Relaxed point defects in Ga2InO3N (Ima2)

Each is one defect in a periodic cell, named by the atoms that it adds and removes. Nearby atoms may have rearranged, and its site needn't be the most stable one. Unless it was free, the lattice is the bulk crystal's, which may come from another functional.

O in place of one In atom (Ga24In11N12O37, charge +1), loosely relaxed in r2SCAN:
84
Lattice="0 8.5357 -6.1156 0 -8.5357 -6.1156 -9.1512 -4.2679 -3.0578" pbc="T T T"
N -7.628 -4.329 -13.694
Ga -9.147 -4.297 -12.463
Ga -6.107 -4.296 -12.458
Ga -7.63 -1.053 -12.259
O -9.144 -6.305 -12.231
O -9.135 -2.265 -12.217
O -6.126 -2.262 -12.217
O -3.012 -2.25 -12.243
Ga -1.513 -1.091 -12.137
O -7.629 -4.239 -10.893
O -4.541 -4.301 -10.774
In -7.61 -6.391 -10.651
In -4.531 -2.178 -10.726
N -7.632 -0.087 -10.58
N -4.56 -0.053 -10.579
N -1.541 0 -10.577
N -7.618 -8.522 -10.542
Ga -7.637 -2.985 -9.541
Ga -6.087 0.021 -9.357
Ga -3.044 -0.033 -9.323
O -9.125 -10.624 -9.173
Ga -9.069 -8.474 -9.158
O -6.013 -6.453 -9.233
O -6.108 -2.062 -9.19
O -6.107 2.029 -9.236
O -3.1 2.012 -9.181
Ga -6.164 -8.435 -9.147
O -3.046 -6.47 -9.123
Ga -4.574 -5.298 -9.084
Ga -1.486 -3.204 -9.091
O -3.029 -2.068 -9.131
Ga -4.597 3.175 -9.073
O -7.749 -5.545 -7.952
O -7.627 -8.651 -7.775
N -7.85 -4.371 -7.847
O -4.574 -8.512 -7.73
O -7.627 -0.076 -7.724
O -4.62 0.016 -7.712
O -1.568 -0.035 -7.716
In -7.628 2.069 -7.704
In -1.58 2.092 -7.669
In -1.495 -6.36 -7.632
In -4.611 -2.115 -7.621
N -4.605 -4.239 -7.465
N -1.46 -4.237 -7.473
N -1.553 4.216 -7.519
N -4.568 4.267 -7.518
Ga -3.066 4.24 -6.265
Ga -0.027 4.29 -6.301
Ga -2.987 -4.22 -6.248
O -0.077 -2.186 -6.163
O -0.004 6.297 -6.171
O -5.995 -6.298 -6.094
O -3.06 -6.282 -6.108
O -9.102 -2.307 -6.093
O -6.176 -2.332 -6.104
O -3.055 -2.204 -6.067
O -6.102 2.228 -6.129
O -3.078 2.2 -6.075
O -0.011 2.216 -6.132
Ga -4.558 -7.49 -6.044
Ga -5.883 -4.417 -5.983
Ga -7.629 -1.06 -6.015
Ga -1.548 -1.031 -6.042
Ga -4.613 1.058 -6.034
In -7.639 -6.549 -4.834
O -7.623 -4.329 -4.827
O -1.536 -4.245 -4.666
O -1.489 4.295 -4.654
In -1.525 -6.401 -4.595
O -4.544 -4.278 -4.597
In -4.624 -2.097 -4.581
In -1.509 2.165 -4.559
N -4.619 0.019 -4.42
N -1.501 0.03 -4.422
Ga -3.104 0.037 -3.17
O -6.134 -2.087 -3.061
O -3.059 -2.013 -3.05
Ga -7.625 -3.249 -3.021
Ga -1.566 -3.223 -2.983
O -0.149 -2.013 -3.002
Ga -0.193 -0.115 -2.933
O -1.567 -0.005 -1.552
In -4.593 -2.138 -1.538

O in place of one In atom (Ga24In11N12O37, charge -1), loosely relaxed in r2SCAN:
84
Lattice="0 8.5357 -6.1156 0 -8.5357 -6.1156 -9.1512 -4.2679 -3.0578" pbc="T T T"
N -7.636 -4.329 -13.663
Ga -6.121 -4.287 -12.432
Ga -7.633 -1.041 -12.256
O -6.122 -2.251 -12.219
O -9.146 -2.25 -12.22
O -3.013 -2.238 -12.238
Ga -1.506 -1.074 -12.16
O -4.518 -4.286 -10.778
O -7.632 -4.189 -10.846
In -4.542 -2.167 -10.719
N -7.634 -0.061 -10.585
N -4.563 -0.043 -10.571
N -1.536 0.003 -10.579
N -7.629 -8.479 -10.531
In -7.627 -6.317 -10.52
Ga -6.096 0.022 -9.358
Ga -0.001 -0.021 -9.371
O -5.903 -6.508 -9.264
Ga -7.639 -3.065 -9.316
Ga -3.043 -0.023 -9.329
O -9.124 -10.65 -9.174
Ga -9.104 -8.463 -9.201
Ga -6.153 -8.456 -9.197
O -6.109 -2.023 -9.187
O -6.116 2.027 -9.197
O -3.106 2.028 -9.181
O -3.029 -6.488 -9.141
Ga -4.54 -5.308 -9.092
Ga -1.486 -3.213 -9.054
O -3.027 -2.06 -9.128
O -0.003 -2.028 -9.138
Ga -4.613 3.19 -9.091
O -7.652 -5.505 -8.196
O -7.632 -8.68 -7.79
O -4.557 -8.525 -7.713
N -7.684 -4.34 -7.749
O -7.628 -0.065 -7.712
O -4.621 0.035 -7.695
O -1.589 -0.017 -7.729
In -1.578 2.104 -7.666
In -1.474 -6.416 -7.646
In -4.621 -2.098 -7.622
In -7.636 2.065 -7.646
N -1.504 -4.308 -7.49
N -4.623 -4.233 -7.494
N -1.558 4.228 -7.516
N -4.582 4.272 -7.515
Ga -3.028 -4.253 -6.284
Ga -3.073 4.248 -6.265
Ga -0.024 4.291 -6.307
O -0.206 -2.236 -6.205
O -5.987 -6.299 -6.058
O -3.063 -6.305 -6.115
Ga -5.993 -4.406 -6.095
O -9.075 -2.295 -6.119
O -6.192 -2.307 -6.116
O -3.084 -2.221 -6.086
O -6.113 2.241 -6.082
O -3.088 2.207 -6.073
O -0.014 2.254 -6.132
O -0.003 6.295 -6.141
Ga -4.566 -7.491 -6.049
Ga -7.63 -1.027 -5.988
Ga -1.577 -1.037 -6.042
Ga -4.629 1.054 -5.995
In -7.636 -6.52 -4.808
O -7.623 -4.316 -4.762
O -1.56 -4.256 -4.659
In -1.524 -6.397 -4.602
O -4.579 -4.3 -4.632
In -4.636 -2.144 -4.587
In -1.498 2.174 -4.563
O -1.494 4.307 -4.641
N -4.603 -0.04 -4.431
N -1.498 0.038 -4.449
Ga -3.076 0.012 -3.223
O -6.138 -2.116 -3.058
O -3.051 -2.036 -3.056
Ga -0.092 -0.128 -3.08
Ga -7.63 -3.279 -3.017
Ga -1.547 -3.22 -2.992
O -0.131 -2.025 -3
O -1.528 -0.032 -1.588
In -4.591 -2.129 -1.544

O in place of one In atom (Ga24In11N12O37, charge -3), loosely relaxed in r2SCAN:
84
Lattice="0 8.5357 -6.1156 0 -8.5357 -6.1156 -9.1512 -4.2679 -3.0578" pbc="T T T"
N -7.625 -4.321 -13.618
Ga -9.141 -4.293 -12.39
Ga -6.109 -4.293 -12.391
Ga -7.625 -1.019 -12.25
O -9.136 -6.288 -12.167
O -9.142 -2.231 -12.209
O -6.107 -2.231 -12.209
O -3.011 -2.236 -12.223
Ga -1.498 -1.068 -12.165
O -4.506 -4.274 -10.792
O -7.624 -4.11 -10.798
In -4.538 -2.16 -10.699
N -7.625 -0.018 -10.589
N -4.55 -0.036 -10.553
N -1.519 0.003 -10.569
N -7.625 -8.44 -10.53
In -7.625 -6.201 -10.292
O -5.742 -6.598 -9.436
Ga -6.094 0.033 -9.348
Ga -3.026 -0.017 -9.315
O -9.111 -10.668 -9.158
Ga -9.116 -8.478 -9.245
Ga -6.133 -8.477 -9.245
O -6.096 -2.003 -9.175
O -9.145 2.033 -9.167
O -6.105 2.033 -9.167
O -3.087 2.032 -9.165
O -3.004 -6.528 -9.147
Ga -4.514 -5.335 -9.096
Ga -7.625 -3.101 -9.146
O -3.004 -2.052 -9.111
Ga -4.6 3.199 -9.108
Ga -1.456 -3.213 -8.993
O -7.624 -5.472 -8.217
O -7.624 -8.687 -7.8
In -4.591 -10.663 -7.654
O -4.554 -8.536 -7.696
O -7.624 -0.055 -7.723
O -1.59 -0.006 -7.734
O -4.61 0.053 -7.679
In -1.448 -6.498 -7.64
N -7.625 -4.206 -7.566
In -4.61 -2.084 -7.611
In -7.625 2.069 -7.59
In -1.56 2.107 -7.641
N -1.516 -4.398 -7.503
N -4.55 -4.235 -7.546
N -1.548 4.231 -7.495
N -4.58 4.271 -7.512
Ga -6.086 -4.421 -6.376
O -0.355 -2.331 -6.375
Ga -3.033 -4.291 -6.299
Ga -3.073 4.251 -6.258
Ga -0.004 4.302 -6.291
O -3.047 -6.342 -6.106
O -3.094 -2.26 -6.089
O -9.079 -2.24 -6.121
O -6.17 -2.24 -6.12
O -6.113 2.248 -6.051
O -3.093 2.215 -6.053
O -0.003 2.266 -6.117
Ga -4.564 -7.495 -6.042
O -5.965 -6.299 -6.048
Ga -1.584 -1.068 -6.038
Ga -7.625 -1.002 -5.968
Ga -4.642 1.055 -5.934
In -7.625 -6.452 -4.785
O -7.625 -4.304 -4.678
O -4.535 -4.341 -4.65
In -1.507 -6.395 -4.596
O -1.544 -4.268 -4.638
In -4.65 -2.23 -4.582
In -1.489 2.184 -4.553
O -1.487 4.321 -4.621
N -1.548 0.033 -4.488
N -4.581 -0.13 -4.445
Ga -0.012 -0.153 -3.318
Ga -3.065 -0.023 -3.241
Ga -7.625 -3.312 -3.008
Ga -1.534 -3.227 -2.985
O -6.138 -2.133 -3.042
O -3.05 -2.074 -3.048
O -0.133 -2.031 -2.99
O -1.562 -0.073 -1.592

O in place of one In atom (Ga24In11N12O37, charge -2, atomic moments summing to 0.8 μB), loosely relaxed in r2SCAN:
84
Lattice="0 8.5357 -6.1156 0 -8.5357 -6.1156 -9.1512 -4.2679 -3.0578" pbc="T T T"
N -7.633 -4.325 -13.638
Ga -6.113 -4.292 -12.411
Ga -7.633 -1.03 -12.257
O -9.149 -6.293 -12.181
O -9.146 -2.243 -12.217
O -6.12 -2.243 -12.217
O -3.015 -2.235 -12.239
Ga -1.505 -1.067 -12.172
O -4.518 -4.279 -10.795
O -7.632 -4.16 -10.798
In -4.543 -2.162 -10.716
N -7.633 -0.039 -10.591
N -4.56 -0.039 -10.568
N -1.53 0.003 -10.579
N -7.635 -8.463 -10.538
In -7.633 -6.27 -10.429
Ga -6.098 0.029 -9.36
Ga -0.001 -0.024 -9.352
O -5.845 -6.54 -9.33
Ga -3.038 -0.017 -9.33
O -9.122 -10.658 -9.171
Ga -9.119 -8.462 -9.228
Ga -6.15 -8.461 -9.228
O -3.024 -6.504 -9.151
Ga -7.631 -3.09 -9.205
O -6.105 -2.008 -9.183
O -6.114 2.031 -9.184
O -3.101 2.033 -9.179
Ga -4.53 -5.317 -9.099
O -3.018 -2.057 -9.13
Ga -4.612 3.201 -9.113
Ga -1.476 -3.217 -9.034
O -7.634 -5.512 -8.131
O -7.634 -8.68 -7.798
In -4.598 -10.662 -7.663
O -4.556 -8.529 -7.71
O -7.632 -0.06 -7.72
O -4.617 0.044 -7.693
O -1.594 -0.011 -7.737
In -1.571 2.107 -7.658
In -1.467 -6.454 -7.647
N -7.634 -4.282 -7.628
In -4.612 -2.09 -7.625
In -7.633 2.068 -7.622
N -1.512 -4.348 -7.501
N -4.586 -4.23 -7.522
N -1.554 4.229 -7.51
N -4.586 4.272 -7.521
Ga -3.037 -4.272 -6.298
O -0.27 -2.273 -6.272
Ga -3.077 4.251 -6.272
Ga -0.015 4.295 -6.302
Ga -6.062 -4.399 -6.248
Ga -4.568 -7.49 -6.051
O -5.978 -6.295 -6.051
O -3.058 -6.323 -6.115
O -9.079 -2.277 -6.128
O -6.188 -2.278 -6.129
O -3.091 -2.236 -6.093
O -6.118 2.243 -6.066
O -3.097 2.212 -6.072
O -0.009 2.258 -6.125
O -0.002 6.298 -6.127
Ga -7.633 -1.016 -5.986
Ga -1.584 -1.049 -6.041
Ga -4.638 1.052 -5.977
In -7.633 -6.485 -4.797
O -7.634 -4.307 -4.724
O -4.578 -4.316 -4.654
O -1.563 -4.261 -4.651
In -1.518 -6.394 -4.604
In -4.649 -2.186 -4.589
In -1.502 2.178 -4.567
O -1.494 4.312 -4.635
N -1.531 0.038 -4.464
N -4.606 -0.08 -4.444
Ga -0.056 -0.129 -3.189
Ga -3.082 -0.003 -3.242
O -6.146 -2.121 -3.055
O -3.058 -2.055 -3.058
Ga -7.633 -3.295 -3.015
Ga -1.546 -3.221 -2.992
O -0.138 -2.026 -2.993
O -1.541 -0.047 -1.597

N in place of one O atom (Ga24In12N13O35, charge -1), loosely relaxed in r2SCAN:
84
Lattice="0 8.5357 -6.1156 0 -8.5357 -6.1156 -9.1512 -4.2679 -3.0578" pbc="T T T"
N -7.628 -4.306 -13.709
Ga -9.075 -4.251 -12.359
Ga -6.182 -4.247 -12.364
O -9.135 -2.158 -12.242
O -6.116 -2.159 -12.243
O -3.015 -2.214 -12.209
Ga -7.625 -1.011 -12.165
Ga -1.515 -1.033 -12.121
N -7.624 -4.236 -10.894
In -7.622 -6.33 -10.711
O -4.49 -4.307 -10.745
In -4.584 -2.18 -10.701
N -7.624 -8.475 -10.581
N -7.627 0.047 -10.569
N -4.561 -0.038 -10.565
N -1.495 0.04 -10.524
Ga -6.097 -8.525 -9.358
Ga -6.099 -0.008 -9.346
Ga -3.038 -0.011 -9.321
O -9.12 -10.567 -9.172
O -3.067 -6.499 -9.156
Ga -7.625 -3.283 -9.205
O -3.025 -2.058 -9.159
O -0.044 -2.094 -9.199
O -9.124 -2.044 -9.16
O -6.127 -2.044 -9.159
O -6.067 2.04 -9.17
O -3.086 2.054 -9.151
O -6.04 -6.51 -9.144
Ga -4.56 -5.309 -9.091
Ga -1.528 -3.243 -9.111
Ga -4.585 3.236 -9.064
O -7.625 -8.559 -7.736
O -4.553 -8.501 -7.725
In -7.625 -6.432 -7.662
In -4.581 -2.103 -7.651
O -7.623 -0.043 -7.737
O -4.578 0.023 -7.734
O -1.597 -0.038 -7.69
In -4.574 -10.634 -7.64
In -1.52 -6.448 -7.642
In -7.625 2.094 -7.645
In -1.516 2.09 -7.643
N -7.625 -4.298 -7.538
N -1.533 -4.313 -7.517
N -4.573 -4.238 -7.497
N -1.541 4.23 -7.506
N -4.607 4.308 -7.465
Ga -9.137 -4.264 -6.302
Ga -6.114 -4.264 -6.302
Ga -3.048 -4.274 -6.277
Ga 0 -4.255 -6.302
Ga -3.064 4.255 -6.26
Ga -0.004 4.26 -6.287
O -6.072 -6.322 -6.106
O -3.077 -6.323 -6.099
O -9.119 -2.214 -6.103
O -6.132 -2.214 -6.103
O -3.031 -2.23 -6.099
O -0.056 -2.241 -6.087
Ga -7.625 -1.02 -6.054
Ga -4.57 1.023 -6.053
O -6.054 2.173 -6.143
O -3.074 2.208 -6.101
O -0.032 6.308 -6.112
Ga -4.574 -7.507 -6.038
Ga -1.536 -1.041 -6.034
O -7.624 -4.226 -4.707
O -1.547 -4.233 -4.668
O -1.517 4.291 -4.675
In -7.626 -6.356 -4.586
In -1.524 -6.366 -4.583
O -4.584 -4.308 -4.645
In -4.579 -2.18 -4.585
In -1.518 2.165 -4.593
N -4.565 -0.045 -4.459
N -1.527 0.031 -4.44
Ga -3.051 -0.006 -3.218
O -6.13 -2.033 -3.056
Ga -7.626 -3.224 -3.018
Ga -1.527 -3.24 -2.98
O -3.023 -2.054 -3.042
O -0.028 -2.054 -3.049
O -1.515 -0.041 -1.587

N in place of one Ga atom (Ga23In12N13O36, charge +2), loosely relaxed in r2SCAN:
84
Lattice="0 8.5357 -6.1156 0 -8.5357 -6.1156 -9.1512 -4.2679 -3.0578" pbc="T T T"
N -7.979 -4.209 -13.875
In -4.655 -2.112 -13.729
O -9.132 -2.083 -12.302
O -6.119 -2.25 -12.162
O -3.02 -2.263 -12.233
Ga -7.612 -1.024 -12.186
Ga -5.935 -4.294 -11.998
N -1.18 -0.063 -10.82
N -0.004 0 -10.756
In -7.801 -6.263 -10.712
O -4.47 -4.276 -10.697
O -7.357 -4.218 -10.689
In -4.476 -2.101 -10.666
In -7.567 2.13 -10.7
N -7.66 -8.467 -10.6
N -7.587 0.009 -10.575
N -4.466 0.015 -10.459
Ga -6.143 -8.459 -9.385
Ga -9.121 -0.065 -9.358
O -0.017 -2.178 -9.252
Ga -6.109 -0.043 -9.329
O -6.101 -6.478 -9.185
O -9.104 2.005 -9.165
O -3.1 -6.508 -9.135
Ga -7.544 -3.237 -9.069
Ga -1.529 -3.245 -9.13
O -9.079 -2.093 -9.137
O -6.066 -2.04 -9.148
O -2.989 -1.979 -9.118
O -3.053 2.042 -9.108
O -6.128 2.075 -9.062
Ga -4.591 -5.333 -9.043
Ga -4.608 3.242 -9.025
Ga -3.214 0.067 -8.933
O -7.599 -8.555 -7.763
O -7.616 -0.154 -7.762
In -1.361 2.018 -7.651
O -4.52 -8.513 -7.647
In -7.615 -6.445 -7.641
In -1.573 -6.415 -7.644
In -4.606 -2.145 -7.604
O -4.694 0.035 -7.636
O -1.808 -0.026 -7.614
N -7.612 -4.319 -7.499
N -4.575 -4.269 -7.462
N -1.568 -4.288 -7.528
In -7.609 1.923 -7.541
N -1.514 4.209 -7.525
N -4.686 4.293 -7.42
Ga -1.502 7.205 -6.456
Ga -6.1 -4.292 -6.263
Ga -3.046 -4.248 -6.265
Ga -0.043 -4.2 -6.337
Ga -3.036 4.201 -6.313
O -6.036 -6.332 -6.078
O -0.043 -6.275 -6.106
O -9.135 -2.251 -6.065
O -3.074 -2.238 -6.077
O -0.082 -2.179 -6.083
O -3.08 2.22 -6.116
O -6.12 2.268 -6.06
Ga -4.529 -7.506 -5.982
O -3.001 -6.349 -6.004
O -6.149 -2.249 -6.042
Ga -7.646 -1.049 -6.048
Ga -1.614 -1.03 -6.004
Ga -4.582 1.071 -5.971
O -7.624 -4.251 -4.702
O -1.55 -4.116 -4.702
O -1.518 4.276 -4.708
O -4.584 -4.317 -4.584
In -1.544 2.159 -4.581
In -1.538 -6.188 -4.477
In -4.56 -2.175 -4.549
N -4.595 -0.036 -4.425
N -1.568 0.032 -4.429
Ga -7.653 -2.955 -3.394
Ga -0.013 -0.013 -3.283
Ga -3.089 0.002 -3.192
Ga -1.522 -3.227 -2.986
O -3.04 -2.053 -2.972
O -6.148 -2.006 -3.048
O -0.02 -2.041 -3.004
O -1.5 -0.035 -1.645

N in place of one Ga atom (Ga23In12N13O36, charge -2), loosely relaxed in r2SCAN:
84
Lattice="0 8.5357 -6.1156 0 -8.5357 -6.1156 -9.1512 -4.2679 -3.0578" pbc="T T T"
Ga -6.048 -4.383 -12.244
O -9.066 -2.296 -12.199
O -6.163 -2.307 -12.192
O -3.013 -2.216 -12.191
Ga -7.609 -1.045 -12.164
Ga -1.497 -1.006 -12.149
O -7.609 -4.238 -10.758
In -7.603 -6.377 -10.701
O -4.599 -4.303 -10.726
In -4.596 -2.146 -10.708
In -1.497 2.193 -10.658
N -7.632 -8.479 -10.582
N -7.616 0.024 -10.552
N -4.584 -0.013 -10.553
N -1.477 0.025 -10.517
Ga -6.077 -8.558 -9.385
Ga -9.129 0.041 -9.302
Ga -6.108 0.038 -9.295
Ga -3.062 0.023 -9.341
O -6.05 -6.527 -9.159
O -3.068 -2.021 -9.172
Ga -0.035 -0.127 -9.183
O -3.063 -6.486 -9.142
Ga -1.628 -3.264 -9.105
Ga -7.617 -3.186 -9.138
O -0.133 -2.151 -9.072
O -9.112 -2.004 -9.139
O -6.122 -2.006 -9.148
O -3.069 2.049 -9.121
O -9.139 2.076 -9.117
O -6.1 2.093 -9.112
Ga -4.577 3.253 -9.079
Ga -4.573 -5.336 -9.049
N -7.386 4.86 -8.485
O -7.56 -8.587 -7.668
O -4.463 -8.498 -7.672
N -7.631 -4.35 -7.707
O -4.515 0.041 -7.737
O -1.476 -0.036 -7.67
O -7.617 0.052 -7.717
In -4.613 -10.642 -7.624
In -7.618 -6.495 -7.649
In -1.494 -6.456 -7.609
N -1.642 -4.295 -7.552
In -4.566 -2.099 -7.624
In -1.479 2.117 -7.639
N -4.59 -4.235 -7.484
In -7.622 2.252 -7.537
N -4.6 4.278 -7.451
N -1.501 4.25 -7.5
Ga -9.061 -4.293 -6.358
Ga -6.18 -4.291 -6.387
Ga -0.081 -4.219 -6.391
Ga -3.018 4.289 -6.28
O -6.039 -6.377 -6.155
Ga -3.082 -4.306 -6.215
O -3.08 -6.33 -6.059
O -0.168 -6.026 -6.055
O -0.042 -2.253 -6.103
O -9.104 -2.201 -6.119
O -6.137 -2.194 -6.141
O -3.03 -2.212 -6.092
O -3.017 2.231 -6.106
Ga -4.55 -7.508 -6.047
Ga -1.523 -1.061 -5.985
Ga -7.62 -1.01 -6.039
Ga -4.469 0.997 -6.024
O -5.954 2.131 -6.023
O -7.587 -4.417 -5.122
O -1.571 4.302 -4.685
In -7.606 -6.4 -4.618
O -4.549 -4.32 -4.629
O -1.644 -4.198 -4.612
In -4.6 -2.188 -4.567
In -1.52 2.162 -4.557
N -4.495 -0.033 -4.464
N -1.505 0.028 -4.416
Ga -3.031 -0.036 -3.157
O -0.04 -2.108 -3.085
N -8.298 -3.779 -3.011
Ga -1.545 -3.226 -2.98
O -3.018 -2.058 -3.003
O -5.961 -1.865 -3.033
O -1.546 -0.048 -1.588

N in place of one Ga atom (Ga23In12N13O36, charge +1, atomic moments summing to 0.7 μB), loosely relaxed in r2SCAN:
84
Lattice="0 8.5357 -6.1156 0 -8.5357 -6.1156 -9.1512 -4.2679 -3.0578" pbc="T T T"
N -7.975 -4.25 -13.784
N -9.15 -4.256 -13.364
O -9.135 -2.001 -12.279
O -6.123 -2.228 -12.187
O -2.992 -2.215 -12.239
Ga -7.6 -0.988 -12.177
Ga -6.022 -4.269 -12.093
In -7.788 -6.278 -10.721
O -4.503 -4.279 -10.744
O -7.364 -4.221 -10.691
In -4.489 -2.12 -10.692
N -1.171 -0.017 -10.725
N -7.658 -8.471 -10.591
N -7.572 0.031 -10.559
N -4.459 0 -10.489
Ga -6.148 -8.48 -9.377
Ga -9.125 -0.046 -9.36
Ga -6.079 -0.019 -9.318
O -6.099 -6.482 -9.192
O -3.103 -6.503 -9.153
O -0.015 -2.255 -9.235
O -6.065 -2.034 -9.16
O -9.118 2.022 -9.171
Ga -4.597 -5.325 -9.075
Ga -1.535 -3.283 -9.123
Ga -7.546 -3.229 -9.08
O -9.079 -2.083 -9.149
O -2.987 -2.01 -9.138
O -3.04 2.033 -9.133
O -6.107 2.082 -9.081
Ga -3.118 0.026 -9.031
Ga -4.581 3.233 -9.041
O -7.587 -8.547 -7.765
O -7.614 -0.13 -7.753
O -4.534 -8.507 -7.676
In -7.618 -6.436 -7.655
In -1.563 -6.429 -7.653
O -4.661 0.036 -7.683
In -1.378 2.025 -7.656
In -4.627 -10.641 -7.627
In -4.591 -2.133 -7.617
O -1.795 -0.033 -7.617
In -7.63 1.967 -7.575
N -7.622 -4.311 -7.508
N -4.579 -4.264 -7.484
N -1.572 -4.308 -7.513
N -1.524 4.209 -7.515
N -4.677 4.301 -7.444
Ga -6.106 -4.284 -6.279
Ga -3.06 -4.267 -6.257
Ga -0.037 -4.22 -6.328
Ga -3.047 4.219 -6.301
Ga -1.475 7.371 -6.284
O -6.039 -6.333 -6.092
O -0.031 -6.295 -6.109
O -9.141 -2.238 -6.092
O -6.148 -2.241 -6.075
O -3.078 -2.246 -6.077
O -0.081 -2.188 -6.093
O -3.09 2.22 -6.123
O -6.125 2.264 -6.088
Ga -4.532 -7.507 -5.998
O -3.011 -6.354 -6.024
Ga -7.649 -1.045 -6.04
Ga -1.611 -1.041 -6.01
Ga -4.592 1.064 -6.005
O -7.623 -4.247 -4.717
O -1.549 -4.138 -4.694
O -1.539 4.269 -4.708
In -7.577 -6.386 -4.587
O -4.574 -4.325 -4.611
In -4.594 -2.184 -4.559
In -1.546 2.152 -4.597
In -1.515 -6.23 -4.506
N -4.605 -0.04 -4.443
N -1.563 0.028 -4.439
Ga -0.016 -0.01 -3.269
Ga -7.677 -3.109 -3.224
Ga -3.09 0.001 -3.213
Ga -1.526 -3.227 -2.975
O -6.17 -2.051 -3.046
O -3.047 -2.055 -3.008
O -0.018 -2.05 -3.026
O -1.503 -0.034 -1.661

N in place of one Ga atom (Ga23In12N13O36, charge -1, atomic moments summing to 0.7 μB), loosely relaxed in r2SCAN:
84
Lattice="0 8.5357 -6.1156 0 -8.5357 -6.1156 -9.1512 -4.2679 -3.0578" pbc="T T T"
N -7.387 -3.806 -14.395
Ga -5.945 -4.345 -12.16
O -9.081 -2.302 -12.188
O -6.148 -2.303 -12.18
O -2.999 -2.205 -12.191
Ga -7.612 -1.053 -12.176
Ga -1.482 -0.993 -12.14
O -7.622 -4.26 -10.891
In -7.605 -6.393 -10.673
O -4.598 -4.294 -10.698
In -4.558 -2.127 -10.707
N -7.63 -8.489 -10.588
N -7.616 0.035 -10.575
N -4.586 0 -10.576
N -1.485 0.03 -10.493
Ga -6.08 -8.575 -9.377
Ga -9.127 0.022 -9.346
Ga -6.107 0.019 -9.341
Ga -3.095 0.053 -9.348
O -6.051 -6.52 -9.169
Ga -7.62 -3.184 -9.169
O -9.121 -2.016 -9.174
O -6.116 -2.02 -9.18
O -3.043 -2.005 -9.162
O -3.06 -6.483 -9.144
Ga -1.598 -3.247 -9.112
O -0.068 -2.081 -9.124
Ga -0.152 -0.094 -9.076
O -9.13 2.067 -9.108
O -6.11 2.094 -9.108
O -3.082 2.058 -9.127
Ga -4.586 3.269 -9.075
Ga -4.567 -5.34 -9.024
O -4.537 0.054 -7.751
O -7.585 -8.592 -7.687
O -4.477 -8.486 -7.692
N -7.628 -4.346 -7.735
O -7.617 -0.039 -7.725
In -4.603 -10.631 -7.629
In -7.618 -6.495 -7.649
In -1.489 -6.451 -7.615
N -1.607 -4.278 -7.56
In -4.565 -2.093 -7.632
O -1.49 -0.027 -7.633
In -7.619 2.075 -7.558
In -1.522 2.14 -7.643
N -4.582 -4.228 -7.478
N -1.499 4.265 -7.521
N -4.588 4.289 -7.435
Ga -9.061 -4.285 -6.366
Ga -6.181 -4.284 -6.389
Ga -0.062 -4.249 -6.358
Ga -2.989 4.322 -6.287
O -6.045 -6.366 -6.16
Ga -3.064 -4.291 -6.225
Ga -4.548 -7.488 -6.066
O -3.075 -6.316 -6.069
O -0.148 -6.071 -6.068
O -9.114 -2.215 -6.131
O -6.128 -2.212 -6.145
O -3.037 -2.213 -6.088
O -0.04 -2.247 -6.113
O -6.02 2.2 -6.074
O -3.044 2.25 -6.101
Ga -7.621 -1.061 -6.015
Ga -1.53 -1.072 -5.956
Ga -4.5 1.018 -6.038
O -7.597 -4.389 -5.121
O -1.557 4.314 -4.695
In -7.61 -6.377 -4.621
In -1.495 -6.344 -4.557
O -4.545 -4.318 -4.62
O -1.617 -4.196 -4.633
In -4.612 -2.188 -4.562
In -1.523 2.168 -4.569
N -4.519 -0.018 -4.483
N -1.512 0.036 -4.41
Ga -3.044 -0.022 -3.168
O -0.036 -2.096 -3.093
Ga -1.542 -3.21 -3.002
O -3.019 -2.046 -3.015
O -5.973 -1.886 -3.024
N -8.275 -3.863 -2.85
O -1.542 -0.045 -1.569

N in place of one In atom (Ga24In11N13O36, charge -2), loosely relaxed in r2SCAN:
84
Lattice="0 8.5357 -6.1156 0 -8.5357 -6.1156 -9.1512 -4.2679 -3.0578" pbc="T T T"
N -7.624 -4.327 -13.66
Ga -9.125 -4.286 -12.413
Ga -6.123 -4.287 -12.413
Ga -7.624 -1.033 -12.254
O -9.138 -6.289 -12.167
O -9.142 -2.236 -12.216
O -6.106 -2.237 -12.216
O -2.998 -2.23 -12.235
Ga -1.483 -1.071 -12.149
O -7.625 -4.147 -10.871
O -4.49 -4.271 -10.776
In -4.524 -2.154 -10.714
N -7.624 -0.051 -10.585
N -4.54 -0.034 -10.563
N -1.517 0.003 -10.561
N -7.625 -8.449 -10.523
In -7.626 -6.258 -10.4
Ga -6.084 0.029 -9.36
O -5.791 -6.534 -9.306
Ga -3.027 -0.019 -9.308
O -9.112 -10.651 -9.166
Ga -9.111 -8.451 -9.213
Ga -6.139 -8.45 -9.214
Ga -7.624 -3.077 -9.248
O -6.083 -1.99 -9.192
O -9.137 2.026 -9.178
O -6.111 2.026 -9.179
O -3.099 2.038 -9.177
O -2.997 -6.5 -9.141
Ga -4.495 -5.302 -9.087
O -3.01 -2.057 -9.115
Ga -4.614 3.197 -9.094
Ga -1.466 -3.209 -9.031
N -7.623 -5.613 -8.188
O -7.624 -8.689 -7.793
N -7.62 -4.461 -7.762
O -4.528 -8.531 -7.711
O -7.625 -0.061 -7.704
O -4.612 0.047 -7.686
O -1.608 -0.004 -7.716
In -1.574 2.113 -7.656
In -1.448 -6.444 -7.644
In -4.619 -2.092 -7.62
In -7.625 2.064 -7.61
N -1.5 -4.341 -7.5
N -4.59 -4.23 -7.499
N -1.558 4.233 -7.504
N -4.581 4.271 -7.505
Ga -3.019 -4.26 -6.295
Ga -3.072 4.249 -6.251
Ga -0.013 4.297 -6.302
Ga -6.033 -4.419 -6.186
O -0.307 -2.267 -6.244
O -3.043 -6.317 -6.116
O -9.054 -2.293 -6.126
O -6.196 -2.292 -6.128
O -3.102 -2.233 -6.083
O -6.111 2.246 -6.052
O -3.087 2.211 -6.057
O -0.014 2.277 -6.133
Ga -4.542 -7.497 -6.044
O -5.956 -6.313 -6.036
Ga -7.625 -1.009 -5.974
Ga -1.604 -1.035 -6.028
Ga -4.633 1.06 -5.973
In -7.623 -6.51 -4.803
O -7.627 -4.32 -4.743
O -1.568 -4.263 -4.651
In -1.513 -6.397 -4.601
O -4.592 -4.315 -4.635
In -4.651 -2.178 -4.587
In -1.479 2.175 -4.56
O -1.487 4.314 -4.627
N -4.599 -0.075 -4.444
N -1.508 0.038 -4.439
Ga -3.083 0.01 -3.24
O -6.138 -2.116 -3.051
O -3.055 -2.049 -3.059
Ga -0.072 -0.151 -3.118
Ga -7.625 -3.289 -3.016
Ga -1.556 -3.229 -2.986
O -0.14 -2.045 -2.977
O -1.504 -0.047 -1.574
In -4.584 -2.13 -1.543
